Relaxed structures: bilayer MgB2Se6

The layers stand free in vacuum.

One layer alone (2 B, 1 Mg and 6 Se atoms), relaxed in r2SCAN+rVV10:
9
Lattice="6.259 0 0 -3.1295 6.152 0 0 0 22.68" pbc="T T F"
Se 0.799 0 12.533
Se 4.83 2.338 13.05
Se 1.701 3.814 13.05
Mg 3.129 0 13.979
B 0 1.263 13.978
B 3.13 4.889 13.978
Se 1.429 2.338 14.907
Se -1.701 3.814 14.907
Se 5.461 0 15.424
